Relaxed surfaces of Sr3LaMn2O8 (Amm2)

Miller indices refer to the conventional cell with roughly a = 5.6 Å, b = 5.5 Å, c = 12.4 Å. A slab's termination, or an adsorbate's site, needn't be the most stable one. Unless it was free, the lattice is the bulk crystal's, which may come from another functional.

A (001) slab (2 La, 4 Mn, 16 O and 6 Sr atoms, net moment 14 μB), relaxed in r2SCAN with the first 8 atoms held:
28
Lattice="5.4652 0 0 0 5.4633 0 0 0 25.8088" pbc="T T F"
Sr 2.733 0 11.519
Sr 0 2.732 11.554
O 0 0 11.72
O 2.733 2.732 11.818
O 2.733 0 13.991
O 0 2.732 14.008
Sr 0 0 14.188
La 2.733 2.732 14.229
O 0 0 7.797
O 2.733 2.732 7.796
Sr 2.733 0 8.005
La 0 2.732 8.108
O 1.343 1.395 9.717
O 4.122 1.395 9.717
O 1.343 4.068 9.717
O 4.122 4.068 9.717
Mn 0 0 9.783
Mn 2.733 2.732 9.765
O 1.387 1.385 15.942
O 4.079 1.385 15.942
O 1.387 4.078 15.942
O 4.079 4.078 15.942
Mn 2.733 0 16.009
Mn 0 2.732 16.011
Sr 0 0 17.691
Sr 2.733 2.732 17.747
O 2.733 0 17.892
O 0 2.732 17.895

A (100) slab (2 La, 4 Mn, 16 O and 6 Sr atoms, net moment 14 μB), relaxed in r2SCAN with the first 12 atoms held:
28
Lattice="5.4652 0 0 -2.7326 6.1705 0 0 0 26.5667" pbc="T T F"
Sr 0 0.009 11.894
Mn 2.733 1.718 11.894
Sr 0 3.51 11.894
O 2.733 3.708 11.894
O 0 5.978 11.894
O 1.382 1.771 13.283
O 4.083 1.771 13.283
Mn 0 1.729 14.626
La 2.733 3.47 14.626
O 0 3.69 14.626
O 2.733 5.88 14.626
Sr 0 6.144 14.626
O 1.603 1.862 8.081
Mn 0.093 1.74 9.139
O -0.115 3.662 9.204
O 2.706 5.929 9.21
Sr -0.067 6.109 9.202
La 2.683 3.524 9.263
O 4.003 1.751 10.382
O 1.372 1.78 10.666
O 4.063 1.74 15.848
O 1.277 1.757 16.007
O 2.701 3.687 17.118
Mn 2.871 1.735 17.341
Sr -0.047 3.578 17.329
O -0.066 6.022 17.299
Sr 2.699 6.13 17.342
O 4.225 1.787 18.476

A (110) slab (6 La, 12 Mn, 48 O and 18 Sr atoms, net moment 42 μB), relaxed in r2SCAN:
84
Lattice="7.7276 0 0 0 12.341 0 0 0 25.3547" pbc="T T F"
O 1.872 10.506 7.708
O 5.859 10.542 7.717
O 1.921 4.415 7.917
Mn 0.017 4.461 7.913
Mn 3.849 4.482 7.914
Sr 3.86 8.727 7.941
Sr 0.014 0.09 7.96
Sr 3.859 0.073 7.958
O 5.809 4.451 7.972
La 0.014 8.738 8.038
O 3.947 2.473 8.141
O 7.657 2.506 8.117
O 3.851 6.368 8.063
O 0.014 6.491 8.062
O 1.951 0.174 9.604
O 5.785 0.227 9.633
O 5.857 8.641 9.637
Mn 1.936 10.601 9.65
Mn 5.797 10.6 9.646
Sr 1.934 2.707 9.739
La 5.791 2.738 9.665
O 1.873 8.627 9.659
O 3.867 10.529 9.673
O 0.001 10.588 9.698
Sr 1.942 6.125 9.78
Sr 5.787 6.164 9.794
O 3.883 4.426 9.984
O 7.707 4.443 9.976
O 1.977 10.589 11.571
O 5.753 10.563 11.56
Sr 3.87 0.036 11.668
Sr 7.725 0.001 11.686
Sr 7.725 8.823 11.722
O 5.791 4.381 11.815
Mn 3.866 4.45 11.805
Mn 7.724 4.464 11.802
O 3.883 6.453 11.828
La 3.871 8.855 11.757
O 0.078 2.473 11.866
O 3.791 2.493 11.876
O 1.935 4.449 11.851
O 7.704 6.368 11.867
O 5.819 0.197 13.488
O 1.912 0.283 13.527
O 5.717 8.644 13.488
O 2.004 8.663 13.479
O 0.004 10.551 13.54
O 3.86 10.619 13.504
La 1.924 2.685 13.598
Sr 5.797 2.652 13.633
Mn 1.929 10.621 13.55
Mn 5.799 10.634 13.553
Sr 1.925 6.207 13.687
Sr 5.797 6.171 13.669
O 0.042 4.392 13.794
O 3.818 4.419 13.784
O 1.912 10.596 15.37
O 5.815 10.613 15.379
Sr 3.861 8.878 15.616
Sr 0.008 12.335 15.561
Sr 3.853 12.296 15.575
O 3.922 2.456 15.696
O 7.666 2.471 15.717
O 1.928 4.358 15.681
Mn 3.859 4.431 15.705
O 5.794 4.417 15.657
Mn 7.725 4.429 15.709
O 0.01 6.398 15.722
La 0.004 8.908 15.69
O 3.844 6.345 15.75
O 1.848 8.644 17.214
O 5.865 8.677 17.238
O 1.944 0.197 17.292
O 5.781 0.32 17.293
La 5.781 2.568 17.317
Sr 1.935 2.557 17.414
Sr 1.936 6.244 17.397
Sr 5.781 6.26 17.395
O 3.875 10.586 17.438
Mn 5.778 10.631 17.442
O 7.714 10.622 17.382
Mn 1.946 10.652 17.44
O 3.923 4.335 17.647
O 7.664 4.372 17.638
